Relaxed structures from a DFT study of these cases:
- a single Mo adatom on bare TiC(100)
- a 2-atom Mo cluster on bare TiC(100)
- a 3-atom Mo cluster on bare TiC(100)
- a 4-atom Mo cluster on bare TiC(100)
- a 5-atom Mo cluster on bare TiC(100)
- a 6-atom Mo cluster on bare TiC(100)

They can include metastable forms and reference structures, such as a clean host or a free molecule. Learned potentials proposed many of the starting structures, and made any amorphous part.

A slab (C52MoTi52), relaxed in r2SCAN+rVV10 with the first 52 atoms held:
105
Lattice="11.0156 0 0 0 11.0156 0 0 0 25" pbc="T T F"
C 0 0 2
Ti 2.118 0.424 2
C 4.237 0.847 2
Ti 6.355 1.271 2
C 8.474 1.695 2
Ti 10.592 2.118 2
C 1.695 2.542 2
Ti 3.813 2.966 2
C 5.932 3.389 2
Ti 8.05 3.813 2
C 10.168 4.237 2
Ti 1.271 4.66 2
C 3.389 5.084 2
Ti 5.508 5.508 2
C 7.626 5.932 2
Ti 9.745 6.355 2
C 0.847 6.779 2
Ti 2.966 7.202 2
C 5.084 7.626 2
Ti 7.202 8.05 2
C 9.321 8.474 2
Ti 0.424 8.897 2
C 2.542 9.321 2
Ti 4.66 9.745 2
C 6.779 10.168 2
Ti 8.897 10.592 2
Ti 0 0 4.16
C 2.118 0.424 4.16
Ti 4.237 0.847 4.16
C 6.355 1.271 4.16
Ti 8.474 1.695 4.16
C 10.592 2.118 4.16
Ti 1.695 2.542 4.16
C 3.813 2.966 4.16
Ti 5.932 3.389 4.16
C 8.05 3.813 4.16
Ti 10.168 4.237 4.16
C 1.271 4.66 4.16
Ti 3.389 5.084 4.16
C 5.508 5.508 4.16
Ti 7.626 5.932 4.16
C 9.745 6.355 4.16
Ti 0.847 6.779 4.16
C 2.966 7.202 4.16
Ti 5.084 7.626 4.16
C 7.202 8.05 4.16
Ti 9.321 8.474 4.16
C 0.424 8.897 4.16
Ti 2.542 9.321 4.16
C 4.66 9.745 4.16
Ti 6.779 10.168 4.16
C 8.897 10.592 4.16
Ti 2.124 0.415 6.287
C 4.242 0.849 6.317
Ti 6.365 1.285 6.31
Ti 10.601 2.094 6.284
C 1.71 2.534 6.311
Ti 3.819 2.96 6.287
C 5.945 3.397 6.348
Ti 8.059 3.822 6.28
C 10.161 4.24 6.316
Ti 1.29 4.66 6.282
C 3.389 5.084 6.313
Ti 5.488 5.508 6.282
C 7.634 5.928 6.316
Ti 9.736 6.346 6.28
C 0.834 6.771 6.348
Ti 2.96 7.208 6.287
C 5.069 7.635 6.311
Ti 7.193 8.074 6.284
Ti 0.414 8.883 6.31
C 2.537 9.319 6.317
Ti 4.654 9.753 6.287
C 6.778 10.175 6.32
Ti 8.897 10.592 6.293
C 0.001 11.009 6.32
C 8.478 1.702 6.351
C 9.316 8.466 6.351
Ti 4.242 0.839 8.392
Ti 8.498 1.644 8.437
Ti 1.748 2.505 8.382
Ti 5.884 3.393 8.432
Ti 10.348 4.111 8.372
Ti 3.389 5.084 8.394
Ti 7.446 6.058 8.372
Ti 0.894 6.775 8.432
Ti 5.031 7.663 8.382
Ti 9.296 8.524 8.437
Ti 2.537 9.329 8.392
Ti 6.756 10.182 8.394
Ti 0.022 11.002 8.394
C 2.13 0.408 8.499
C 6.368 1.288 8.511
C 10.642 2.073 8.495
C 3.845 2.966 8.504
C 1.322 4.628 8.498
C 5.457 5.54 8.498
C 2.934 7.202 8.504
C 7.153 8.096 8.495
C 0.411 8.88 8.511
C 4.649 9.761 8.499
C 8.897 10.592 8.519
C 8.099 3.876 8.821
C 9.696 6.292 8.821
Mo 8.897 5.084 10.113

A slab (C52MoTi52), relaxed in RPBE with the first 52 atoms held:
105
Lattice="11.0156 0 0 0 11.0156 0 0 0 25" pbc="T T F"
C 0 0 2
Ti 2.118 0.424 2
C 4.237 0.847 2
Ti 6.355 1.271 2
C 8.474 1.695 2
Ti 10.592 2.118 2
C 1.695 2.542 2
Ti 3.813 2.966 2
C 5.932 3.389 2
Ti 8.05 3.813 2
C 10.168 4.237 2
Ti 1.271 4.66 2
C 3.389 5.084 2
Ti 5.508 5.508 2
C 7.626 5.932 2
Ti 9.745 6.355 2
C 0.847 6.779 2
Ti 2.966 7.202 2
C 5.084 7.626 2
Ti 7.202 8.05 2
C 9.321 8.474 2
Ti 0.424 8.897 2
C 2.542 9.321 2
Ti 4.66 9.745 2
C 6.779 10.168 2
Ti 8.897 10.592 2
Ti 0 0 4.16
C 2.118 0.424 4.16
Ti 4.237 0.847 4.16
C 6.355 1.271 4.16
Ti 8.474 1.695 4.16
C 10.592 2.118 4.16
Ti 1.695 2.542 4.16
C 3.813 2.966 4.16
Ti 5.932 3.389 4.16
C 8.05 3.813 4.16
Ti 10.168 4.237 4.16
C 1.271 4.66 4.16
Ti 3.389 5.084 4.16
C 5.508 5.508 4.16
Ti 7.626 5.932 4.16
C 9.745 6.355 4.16
Ti 0.847 6.779 4.16
C 2.966 7.202 4.16
Ti 5.084 7.626 4.16
C 7.202 8.05 4.16
Ti 9.321 8.474 4.16
C 0.424 8.897 4.16
Ti 2.542 9.321 4.16
C 4.66 9.745 4.16
Ti 6.779 10.168 4.16
C 8.897 10.592 4.16
Ti 2.123 0.415 6.314
C 4.242 0.849 6.345
Ti 6.365 1.285 6.338
Ti 10.599 2.097 6.312
C 1.708 2.534 6.339
Ti 3.819 2.962 6.315
Ti 8.058 3.822 6.297
C 10.16 4.24 6.344
Ti 1.287 4.66 6.309
C 3.389 5.084 6.342
Ti 5.492 5.509 6.309
C 7.634 5.928 6.344
Ti 9.736 6.347 6.297
Ti 2.96 7.206 6.315
C 5.07 7.634 6.339
Ti 7.195 8.072 6.311
Ti 0.414 8.883 6.338
C 2.537 9.319 6.345
Ti 4.655 9.753 6.314
C 6.779 10.175 6.349
Ti 8.897 10.592 6.322
C 0 11.009 6.349
C 8.478 1.704 6.381
C 5.946 3.397 6.378
C 0.833 6.771 6.378
C 9.317 8.465 6.381
Ti 4.241 0.841 8.446
Ti 1.744 2.508 8.435
Ti 10.334 4.119 8.429
Ti 3.389 5.084 8.447
Ti 7.46 6.049 8.429
Ti 5.035 7.661 8.434
Ti 2.538 9.327 8.446
Ti 6.758 10.183 8.448
Ti 0.021 11.001 8.448
Ti 8.498 1.647 8.495
Ti 5.887 3.395 8.49
Ti 0.892 6.773 8.49
Ti 9.297 8.522 8.496
C 2.129 0.408 8.57
C 6.367 1.287 8.582
C 10.64 2.075 8.564
C 3.844 2.967 8.578
C 1.32 4.63 8.566
C 5.459 5.538 8.566
C 2.935 7.201 8.578
C 7.154 8.094 8.563
C 0.412 8.882 8.582
C 4.649 9.761 8.57
C 8.897 10.592 8.594
C 8.097 3.874 8.94
C 9.697 6.294 8.941
Mo 8.896 5.085 10.237

A slab (C52MoTi52), relaxed in PBEsol with the first 52 atoms held:
105
Lattice="11.0156 0 0 0 11.0156 0 0 0 25" pbc="T T F"
C 0 0 2
Ti 2.118 0.424 2
C 4.237 0.847 2
Ti 6.355 1.271 2
C 8.474 1.695 2
Ti 10.592 2.118 2
C 1.695 2.542 2
Ti 3.813 2.966 2
C 5.932 3.389 2
Ti 8.05 3.813 2
C 10.168 4.237 2
Ti 1.271 4.66 2
C 3.389 5.084 2
Ti 5.508 5.508 2
C 7.626 5.932 2
Ti 9.745 6.355 2
C 0.847 6.779 2
Ti 2.966 7.202 2
C 5.084 7.626 2
Ti 7.202 8.05 2
C 9.321 8.474 2
Ti 0.424 8.897 2
C 2.542 9.321 2
Ti 4.66 9.745 2
C 6.779 10.168 2
Ti 8.897 10.592 2
Ti 0 0 4.16
C 2.118 0.424 4.16
Ti 4.237 0.847 4.16
C 6.355 1.271 4.16
Ti 8.474 1.695 4.16
C 10.592 2.118 4.16
Ti 1.695 2.542 4.16
C 3.813 2.966 4.16
Ti 5.932 3.389 4.16
C 8.05 3.813 4.16
Ti 10.168 4.237 4.16
C 1.271 4.66 4.16
Ti 3.389 5.084 4.16
C 5.508 5.508 4.16
Ti 7.626 5.932 4.16
C 9.745 6.355 4.16
Ti 0.847 6.779 4.16
C 2.966 7.202 4.16
Ti 5.084 7.626 4.16
C 7.202 8.05 4.16
Ti 9.321 8.474 4.16
C 0.424 8.897 4.16
Ti 2.542 9.321 4.16
C 4.66 9.745 4.16
Ti 6.779 10.168 4.16
C 8.897 10.592 4.16
Ti 2.124 0.414 6.267
C 4.242 0.849 6.291
Ti 6.364 1.285 6.287
C 8.479 1.702 6.323
Ti 10.603 2.092 6.262
C 1.71 2.533 6.286
Ti 3.818 2.961 6.267
C 5.943 3.398 6.322
Ti 8.059 3.823 6.271
C 10.164 4.237 6.288
Ti 1.292 4.658 6.261
C 3.389 5.084 6.288
Ti 5.487 5.51 6.26
C 7.631 5.931 6.288
Ti 9.735 6.345 6.271
C 0.836 6.77 6.322
Ti 2.961 7.207 6.267
C 5.069 7.636 6.286
Ti 7.192 8.077 6.262
C 9.316 8.467 6.323
Ti 0.415 8.883 6.287
C 2.537 9.319 6.291
Ti 4.654 9.754 6.267
C 6.778 10.177 6.294
Ti 8.897 10.592 6.272
C 0.001 11.007 6.294
Ti 4.242 0.842 8.349
Ti 1.748 2.503 8.339
Ti 10.352 4.105 8.327
Ti 7.442 6.063 8.327
Ti 5.031 7.665 8.339
Ti 2.537 9.326 8.349
Ti 8.501 1.645 8.39
Ti 5.885 3.398 8.386
Ti 3.389 5.084 8.351
Ti 0.894 6.771 8.386
Ti 9.293 8.523 8.39
Ti 6.758 10.187 8.351
Ti 0.021 10.997 8.351
C 2.131 0.406 8.46
C 6.369 1.289 8.475
C 10.644 2.067 8.458
C 3.844 2.966 8.465
C 1.326 4.628 8.461
C 5.453 5.54 8.461
C 2.935 7.202 8.465
C 7.15 8.101 8.458
C 0.41 8.879 8.475
C 4.648 9.762 8.46
C 8.897 10.592 8.477
C 8.105 3.885 8.751
C 9.69 6.283 8.75
Mo 8.898 5.084 10.045

A slab (C52Mo2Ti52), relaxed in r2SCAN+rVV10 with the first 52 atoms held:
106
Lattice="11.0156 0 0 0 11.0156 0 0 0 25" pbc="T T F"
C 0 0 2
Ti 2.118 0.424 2
C 4.237 0.847 2
Ti 6.355 1.271 2
C 8.474 1.695 2
Ti 10.592 2.118 2
C 1.695 2.542 2
Ti 3.813 2.966 2
C 5.932 3.389 2
Ti 8.05 3.813 2
C 10.168 4.237 2
Ti 1.271 4.66 2
C 3.389 5.084 2
Ti 5.508 5.508 2
C 7.626 5.932 2
Ti 9.745 6.355 2
C 0.847 6.779 2
Ti 2.966 7.202 2
C 5.084 7.626 2
Ti 7.202 8.05 2
C 9.321 8.474 2
Ti 0.424 8.897 2
C 2.542 9.321 2
Ti 4.66 9.745 2
C 6.779 10.168 2
Ti 8.897 10.592 2
Ti 0 0 4.16
C 2.118 0.424 4.16
Ti 4.237 0.847 4.16
C 6.355 1.271 4.16
Ti 8.474 1.695 4.16
C 10.592 2.118 4.16
Ti 1.695 2.542 4.16
C 3.813 2.966 4.16
Ti 5.932 3.389 4.16
C 8.05 3.813 4.16
Ti 10.168 4.237 4.16
C 1.271 4.66 4.16
Ti 3.389 5.084 4.16
C 5.508 5.508 4.16
Ti 7.626 5.932 4.16
C 9.745 6.355 4.16
Ti 0.847 6.779 4.16
C 2.966 7.202 4.16
Ti 5.084 7.626 4.16
C 7.202 8.05 4.16
Ti 9.321 8.474 4.16
C 0.424 8.897 4.16
Ti 2.542 9.321 4.16
C 4.66 9.745 4.16
Ti 6.779 10.168 4.16
C 8.897 10.592 4.16
C 11.013 0 6.331
Ti 2.121 0.426 6.29
C 4.23 0.851 6.318
Ti 6.35 1.276 6.29
C 8.473 1.695 6.332
Ti 10.593 2.119 6.297
C 1.694 2.543 6.318
Ti 3.811 2.968 6.291
C 5.929 3.391 6.319
Ti 8.05 3.813 6.287
C 10.171 4.235 6.319
Ti 1.274 4.658 6.291
C 3.39 5.083 6.318
Ti 5.507 5.507 6.297
C 7.627 5.931 6.332
Ti 9.75 6.35 6.29
C 0.854 6.775 6.318
Ti 2.963 7.2 6.289
C 5.086 7.626 6.331
Ti 7.208 8.057 6.311
C 9.329 8.468 6.315
Ti 0.43 8.896 6.289
C 2.542 9.321 6.319
Ti 4.654 9.746 6.289
C 6.771 10.174 6.315
Ti 8.892 10.584 6.311
Ti 0.046 0.013 8.398
Ti 4.212 0.866 8.393
Ti 8.466 1.743 8.399
Ti 1.697 2.55 8.394
Ti 5.917 3.392 8.393
Ti 10.182 4.234 8.393
Ti 3.387 5.076 8.394
Ti 7.633 5.883 8.399
Ti 0.872 6.76 8.393
Ti 5.038 7.613 8.398
Ti 9.405 8.416 8.397
Ti 2.542 9.321 8.395
Ti 6.694 10.226 8.397
C 2.11 0.426 8.503
C 6.337 1.286 8.508
C 10.595 2.124 8.508
C 3.808 2.969 8.503
C 8.05 3.813 8.503
C 1.276 4.657 8.503
C 5.505 5.503 8.508
C 9.763 6.34 8.508
C 2.974 7.2 8.503
C 0.443 8.887 8.511
C 4.641 9.755 8.511
C 7.204 8.05 8.564
C 8.896 10.592 8.564
Mo 7.457 8.444 10.495
Mo 8.643 10.198 10.495

A slab (C52Mo2Ti52), relaxed in r2SCAN+rVV10 with the first 52 atoms held:
106
Lattice="11.0156 0 0 0 11.0156 0 0 0 25" pbc="T T F"
C 0 0 2
Ti 2.118 0.424 2
C 4.237 0.847 2
Ti 6.355 1.271 2
C 8.474 1.695 2
Ti 10.592 2.118 2
C 1.695 2.542 2
Ti 3.813 2.966 2
C 5.932 3.389 2
Ti 8.05 3.813 2
C 10.168 4.237 2
Ti 1.271 4.66 2
C 3.389 5.084 2
Ti 5.508 5.508 2
C 7.626 5.932 2
Ti 9.745 6.355 2
C 0.847 6.779 2
Ti 2.966 7.202 2
C 5.084 7.626 2
Ti 7.202 8.05 2
C 9.321 8.474 2
Ti 0.424 8.897 2
C 2.542 9.321 2
Ti 4.66 9.745 2
C 6.779 10.168 2
Ti 8.897 10.592 2
Ti 0 0 4.16
C 2.118 0.424 4.16
Ti 4.237 0.847 4.16
C 6.355 1.271 4.16
Ti 8.474 1.695 4.16
C 10.592 2.118 4.16
Ti 1.695 2.542 4.16
C 3.813 2.966 4.16
Ti 5.932 3.389 4.16
C 8.05 3.813 4.16
Ti 10.168 4.237 4.16
C 1.271 4.66 4.16
Ti 3.389 5.084 4.16
C 5.508 5.508 4.16
Ti 7.626 5.932 4.16
C 9.745 6.355 4.16
Ti 0.847 6.779 4.16
C 2.966 7.202 4.16
Ti 5.084 7.626 4.16
C 7.202 8.05 4.16
Ti 9.321 8.474 4.16
C 0.424 8.897 4.16
Ti 2.542 9.321 4.16
C 4.66 9.745 4.16
Ti 6.779 10.168 4.16
C 8.897 10.592 4.16
C 0.002 0 6.331
Ti 2.124 0.431 6.311
C 4.245 0.842 6.315
Ti 6.361 1.269 6.289
C 8.474 1.695 6.319
Ti 10.586 2.12 6.289
C 1.686 2.548 6.315
Ti 3.808 2.958 6.311
C 5.929 3.39 6.331
Ti 8.053 3.816 6.29
C 10.162 4.24 6.318
Ti 1.266 4.666 6.29
C 3.389 5.084 6.332
Ti 5.509 5.508 6.297
C 7.625 5.933 6.318
Ti 9.742 6.357 6.291
C 0.845 6.78 6.32
Ti 2.966 7.202 6.287
C 5.086 7.624 6.32
Ti 7.205 8.048 6.291
C 9.322 8.473 6.317
Ti 0.423 8.896 6.296
C 2.542 9.32 6.332
Ti 4.665 9.739 6.29
C 6.785 10.165 6.318
Ti 8.895 10.589 6.289
Ti 4.32 0.792 8.397
Ti 8.473 1.694 8.395
Ti 1.611 2.598 8.397
Ti 5.977 3.402 8.398
Ti 10.144 4.255 8.394
Ti 3.382 5.131 8.399
Ti 7.629 5.939 8.394
Ti 0.834 6.782 8.393
Ti 5.098 7.623 8.393
Ti 9.318 8.466 8.394
Ti 2.549 9.274 8.399
Ti 6.803 10.15 8.393
Ti 10.969 11.002 8.397
C 6.376 1.261 8.51
C 10.572 2.128 8.511
C 8.042 3.816 8.503
C 1.252 4.676 8.509
C 5.51 5.513 8.508
C 9.739 6.358 8.503
C 2.966 7.202 8.504
C 7.208 8.047 8.503
C 0.421 8.892 8.508
C 4.679 9.729 8.509
C 8.906 10.589 8.503
C 2.12 0.423 8.563
C 3.812 2.966 8.563
Mo 2.382 0.813 10.497
Mo 3.549 2.577 10.496

A slab (C52Mo2Ti52), relaxed in RPBE with the first 52 atoms held:
106
Lattice="11.0156 0 0 0 11.0156 0 0 0 25" pbc="T T F"
C 0 0 2
Ti 2.118 0.424 2
C 4.237 0.847 2
Ti 6.355 1.271 2
C 8.474 1.695 2
Ti 10.592 2.118 2
C 1.695 2.542 2
Ti 3.813 2.966 2
C 5.932 3.389 2
Ti 8.05 3.813 2
C 10.168 4.237 2
Ti 1.271 4.66 2
C 3.389 5.084 2
Ti 5.508 5.508 2
C 7.626 5.932 2
Ti 9.745 6.355 2
C 0.847 6.779 2
Ti 2.966 7.202 2
C 5.084 7.626 2
Ti 7.202 8.05 2
C 9.321 8.474 2
Ti 0.424 8.897 2
C 2.542 9.321 2
Ti 4.66 9.745 2
C 6.779 10.168 2
Ti 8.897 10.592 2
Ti 0 0 4.16
C 2.118 0.424 4.16
Ti 4.237 0.847 4.16
C 6.355 1.271 4.16
Ti 8.474 1.695 4.16
C 10.592 2.118 4.16
Ti 1.695 2.542 4.16
C 3.813 2.966 4.16
Ti 5.932 3.389 4.16
C 8.05 3.813 4.16
Ti 10.168 4.237 4.16
C 1.271 4.66 4.16
Ti 3.389 5.084 4.16
C 5.508 5.508 4.16
Ti 7.626 5.932 4.16
C 9.745 6.355 4.16
Ti 0.847 6.779 4.16
C 2.966 7.202 4.16
Ti 5.084 7.626 4.16
C 7.202 8.05 4.16
Ti 9.321 8.474 4.16
C 0.424 8.897 4.16
Ti 2.542 9.321 4.16
C 4.66 9.745 4.16
Ti 6.779 10.168 4.16
C 8.897 10.592 4.16
Ti 2.124 0.431 6.338
C 4.244 0.842 6.348
Ti 6.36 1.269 6.316
C 8.474 1.695 6.346
Ti 10.587 2.12 6.316
C 1.688 2.547 6.348
Ti 3.808 2.959 6.338
Ti 8.052 3.816 6.315
C 10.162 4.24 6.346
Ti 1.267 4.665 6.317
Ti 5.509 5.508 6.323
C 7.625 5.932 6.345
Ti 9.742 6.357 6.316
C 0.845 6.781 6.347
Ti 2.966 7.202 6.314
C 5.086 7.624 6.347
Ti 7.205 8.048 6.316
C 9.322 8.473 6.345
Ti 0.423 8.897 6.323
Ti 4.665 9.74 6.317
C 6.785 10.165 6.345
Ti 8.895 10.589 6.315
C 0.003 0 6.36
C 5.929 3.389 6.36
C 3.389 5.084 6.361
C 2.543 9.321 6.361
Ti 8.473 1.695 8.447
Ti 10.144 4.255 8.445
Ti 7.629 5.939 8.446
Ti 0.834 6.783 8.445
Ti 5.098 7.622 8.445
Ti 9.318 8.466 8.446
Ti 6.803 10.15 8.445
Ti 4.317 0.793 8.458
Ti 1.614 2.596 8.458
Ti 5.978 3.401 8.452
Ti 3.382 5.131 8.454
Ti 2.55 9.274 8.455
Ti 10.969 11.004 8.452
C 2.119 0.423 8.646
C 6.377 1.261 8.579
C 10.57 2.129 8.579
C 3.813 2.966 8.646
C 8.042 3.816 8.575
C 1.252 4.677 8.579
C 5.512 5.514 8.579
C 9.739 6.359 8.574
C 2.966 7.202 8.575
C 7.208 8.046 8.574
C 0.42 8.891 8.579
C 4.679 9.728 8.579
C 8.905 10.589 8.575
Mo 2.379 0.8 10.596
Mo 3.552 2.59 10.596

A slab (C52Mo2Ti52), relaxed in PBEsol with the first 52 atoms held:
106
Lattice="11.0156 0 0 0 11.0156 0 0 0 25" pbc="T T F"
C 0 0 2
Ti 2.118 0.424 2
C 4.237 0.847 2
Ti 6.355 1.271 2
C 8.474 1.695 2
Ti 10.592 2.118 2
C 1.695 2.542 2
Ti 3.813 2.966 2
C 5.932 3.389 2
Ti 8.05 3.813 2
C 10.168 4.237 2
Ti 1.271 4.66 2
C 3.389 5.084 2
Ti 5.508 5.508 2
C 7.626 5.932 2
Ti 9.745 6.355 2
C 0.847 6.779 2
Ti 2.966 7.202 2
C 5.084 7.626 2
Ti 7.202 8.05 2
C 9.321 8.474 2
Ti 0.424 8.897 2
C 2.542 9.321 2
Ti 4.66 9.745 2
C 6.779 10.168 2
Ti 8.897 10.592 2
Ti 0 0 4.16
C 2.118 0.424 4.16
Ti 4.237 0.847 4.16
C 6.355 1.271 4.16
Ti 8.474 1.695 4.16
C 10.592 2.118 4.16
Ti 1.695 2.542 4.16
C 3.813 2.966 4.16
Ti 5.932 3.389 4.16
C 8.05 3.813 4.16
Ti 10.168 4.237 4.16
C 1.271 4.66 4.16
Ti 3.389 5.084 4.16
C 5.508 5.508 4.16
Ti 7.626 5.932 4.16
C 9.745 6.355 4.16
Ti 0.847 6.779 4.16
C 2.966 7.202 4.16
Ti 5.084 7.626 4.16
C 7.202 8.05 4.16
Ti 9.321 8.474 4.16
C 0.424 8.897 4.16
Ti 2.542 9.321 4.16
C 4.66 9.745 4.16
Ti 6.779 10.168 4.16
C 8.897 10.592 4.16
C 0.002 0 6.305
Ti 2.123 0.429 6.29
C 4.248 0.839 6.288
Ti 6.362 1.268 6.269
C 8.474 1.695 6.294
Ti 10.585 2.121 6.269
C 1.683 2.55 6.288
Ti 3.809 2.96 6.29
C 5.93 3.389 6.305
Ti 8.052 3.816 6.269
C 10.161 4.241 6.293
Ti 1.266 4.666 6.27
C 3.389 5.085 6.306
Ti 5.509 5.508 6.276
C 7.625 5.932 6.293
Ti 9.742 6.358 6.27
C 0.845 6.781 6.295
Ti 2.966 7.202 6.268
C 5.086 7.623 6.295
Ti 7.205 8.047 6.271
C 9.322 8.473 6.293
Ti 0.422 8.897 6.276
C 2.543 9.32 6.306
Ti 4.666 9.739 6.27
C 6.786 10.164 6.293
Ti 8.895 10.589 6.269
Ti 4.321 0.791 8.354
Ti 8.474 1.695 8.351
Ti 1.61 2.599 8.354
Ti 5.976 3.399 8.358
Ti 10.143 4.256 8.35
Ti 3.381 5.129 8.36
Ti 7.629 5.938 8.351
Ti 0.834 6.784 8.351
Ti 5.097 7.621 8.351
Ti 9.318 8.467 8.351
Ti 2.551 9.276 8.36
Ti 6.804 10.149 8.35
Ti 10.971 11.006 8.358
C 2.122 0.427 8.504
C 6.378 1.261 8.471
C 10.569 2.128 8.471
C 3.81 2.962 8.504
C 8.042 3.816 8.465
C 1.251 4.678 8.471
C 5.511 5.512 8.472
C 9.739 6.359 8.466
C 2.966 7.202 8.464
C 7.208 8.046 8.466
C 0.421 8.893 8.472
C 4.68 9.727 8.471
C 8.906 10.589 8.465
Mo 2.382 0.802 10.416
Mo 3.549 2.587 10.416

A slab (C52Mo3Ti52), relaxed in r2SCAN+rVV10 with the first 52 atoms held:
107
Lattice="11.0156 0 0 0 11.0156 0 0 0 25" pbc="T T F"
C 0 0 2
Ti 2.118 0.424 2
C 4.237 0.847 2
Ti 6.355 1.271 2
C 8.474 1.695 2
Ti 10.592 2.118 2
C 1.695 2.542 2
Ti 3.813 2.966 2
C 5.932 3.389 2
Ti 8.05 3.813 2
C 10.168 4.237 2
Ti 1.271 4.66 2
C 3.389 5.084 2
Ti 5.508 5.508 2
C 7.626 5.932 2
Ti 9.745 6.355 2
C 0.847 6.779 2
Ti 2.966 7.202 2
C 5.084 7.626 2
Ti 7.202 8.05 2
C 9.321 8.474 2
Ti 0.424 8.897 2
C 2.542 9.321 2
Ti 4.66 9.745 2
C 6.779 10.168 2
Ti 8.897 10.592 2
Ti 0 0 4.16
C 2.118 0.424 4.16
Ti 4.237 0.847 4.16
C 6.355 1.271 4.16
Ti 8.474 1.695 4.16
C 10.592 2.118 4.16
Ti 1.695 2.542 4.16
C 3.813 2.966 4.16
Ti 5.932 3.389 4.16
C 8.05 3.813 4.16
Ti 10.168 4.237 4.16
C 1.271 4.66 4.16
Ti 3.389 5.084 4.16
C 5.508 5.508 4.16
Ti 7.626 5.932 4.16
C 9.745 6.355 4.16
Ti 0.847 6.779 4.16
C 2.966 7.202 4.16
Ti 5.084 7.626 4.16
C 7.202 8.05 4.16
Ti 9.321 8.474 4.16
C 0.424 8.897 4.16
Ti 2.542 9.321 4.16
C 4.66 9.745 4.16
Ti 6.779 10.168 4.16
C 8.897 10.592 4.16
C 10.168 4.241 6.235
C 0 -0.001 6.331
Ti 2.127 0.425 6.289
C 4.237 0.848 6.32
Ti 6.352 1.264 6.293
C 8.466 1.679 6.327
Ti 10.591 2.102 6.284
Ti 3.801 2.974 6.299
C 5.926 3.39 6.338
Ti 8.033 3.804 6.286
Ti 1.262 4.666 6.279
C 3.38 5.09 6.347
Ti 5.503 5.512 6.293
Ti 9.748 6.348 6.269
C 0.846 6.779 6.326
Ti 2.983 7.21 6.284
C 5.085 7.626 6.322
Ti 7.212 8.046 6.304
C 9.326 8.459 6.347
Ti 0.424 8.904 6.282
C 2.55 9.333 6.314
Ti 4.664 9.747 6.286
C 6.782 10.165 6.325
Ti 8.891 10.588 6.292
C 1.697 2.551 6.353
C 7.628 5.932 6.354
Ti 10.114 4.15 8.255
Ti 4.247 0.838 8.393
Ti 8.419 1.613 8.434
Ti 1.753 2.515 8.43
Ti 5.872 3.373 8.392
Ti 3.405 5.118 8.435
Ti 7.564 5.973 8.434
Ti 0.933 6.893 8.368
Ti 5.081 7.647 8.394
Ti 9.327 8.497 8.436
Ti 2.571 9.35 8.383
Ti 6.765 10.149 8.395
Ti 0.015 10.966 8.388
C 2.125 0.44 8.52
C 6.339 1.252 8.515
C 3.811 2.971 8.508
C 5.499 5.517 8.533
C 2.98 7.229 8.494
C 7.204 8.038 8.508
C 0.445 8.924 8.49
C 4.666 9.745 8.504
C 8.897 10.55 8.528
C 10.599 2.102 8.558
C 8.03 3.809 8.563
C 1.224 4.745 8.815
C 9.841 6.34 8.858
Mo 10.762 5.156 10.245
Mo 10.319 2.478 10.503
Mo 8.507 3.699 10.506

A slab (C52Mo3Ti52, net moment 1.1 μB), relaxed in r2SCAN+rVV10 with the first 52 atoms held:
107
Lattice="11.0156 0 0 0 11.0156 0 0 0 25" pbc="T T F"
C 0 0 2
Ti 2.118 0.424 2
C 4.237 0.847 2
Ti 6.355 1.271 2
C 8.474 1.695 2
Ti 10.592 2.118 2
C 1.695 2.542 2
Ti 3.813 2.966 2
C 5.932 3.389 2
Ti 8.05 3.813 2
C 10.168 4.237 2
Ti 1.271 4.66 2
C 3.389 5.084 2
Ti 5.508 5.508 2
C 7.626 5.932 2
Ti 9.745 6.355 2
C 0.847 6.779 2
Ti 2.966 7.202 2
C 5.084 7.626 2
Ti 7.202 8.05 2
C 9.321 8.474 2
Ti 0.424 8.897 2
C 2.542 9.321 2
Ti 4.66 9.745 2
C 6.779 10.168 2
Ti 8.897 10.592 2
Ti 0 0 4.16
C 2.118 0.424 4.16
Ti 4.237 0.847 4.16
C 6.355 1.271 4.16
Ti 8.474 1.695 4.16
C 10.592 2.118 4.16
Ti 1.695 2.542 4.16
C 3.813 2.966 4.16
Ti 5.932 3.389 4.16
C 8.05 3.813 4.16
Ti 10.168 4.237 4.16
C 1.271 4.66 4.16
Ti 3.389 5.084 4.16
C 5.508 5.508 4.16
Ti 7.626 5.932 4.16
C 9.745 6.355 4.16
Ti 0.847 6.779 4.16
C 2.966 7.202 4.16
Ti 5.084 7.626 4.16
C 7.202 8.05 4.16
Ti 9.321 8.474 4.16
C 0.424 8.897 4.16
Ti 2.542 9.321 4.16
C 4.66 9.745 4.16
Ti 6.779 10.168 4.16
C 8.897 10.592 4.16
Ti 8.048 3.812 6.195
C 0 0.001 6.334
Ti 2.123 0.419 6.288
C 4.239 0.845 6.323
Ti 6.356 1.279 6.303
Ti 10.586 2.122 6.301
C 1.701 2.538 6.34
Ti 3.809 2.96 6.285
C 10.164 4.235 6.266
Ti 1.285 4.664 6.288
C 3.389 5.085 6.334
Ti 5.517 5.5 6.302
Ti 9.739 6.351 6.302
C 0.846 6.787 6.34
Ti 2.971 7.208 6.287
C 5.08 7.625 6.323
Ti 7.196 8.055 6.288
C 9.316 8.476 6.335
Ti 0.427 8.896 6.286
C 2.543 9.322 6.318
Ti 4.661 9.745 6.286
C 6.775 10.165 6.324
Ti 8.894 10.592 6.286
C 8.468 1.705 6.353
C 5.938 3.388 6.35
C 7.624 5.918 6.354
Ti 10.242 4.25 8.301
Ti 4.235 0.812 8.391
Ti 8.43 1.584 8.431
Ti 1.751 2.488 8.415
Ti 5.809 3.356 8.439
Ti 3.413 5.11 8.391
Ti 7.545 6.019 8.433
Ti 0.881 6.848 8.413
Ti 5.06 7.642 8.391
Ti 9.306 8.528 8.394
Ti 2.553 9.327 8.39
Ti 6.749 10.152 8.393
Ti 0.025 10.968 8.392
C 2.131 0.419 8.507
C 6.366 1.289 8.532
C 3.841 2.96 8.519
C 5.517 5.489 8.532
C 2.97 7.213 8.516
C 7.195 8.033 8.513
C 0.428 8.913 8.504
C 4.665 9.746 8.506
C 8.883 10.602 8.511
C 10.596 2.091 8.598
C 1.284 4.663 8.581
C 9.735 6.385 8.601
C 8.641 3.931 9.88
Mo 10.196 2.801 10.43
Mo 9.642 5.571 10.432
Mo 0.736 4.553 10.56
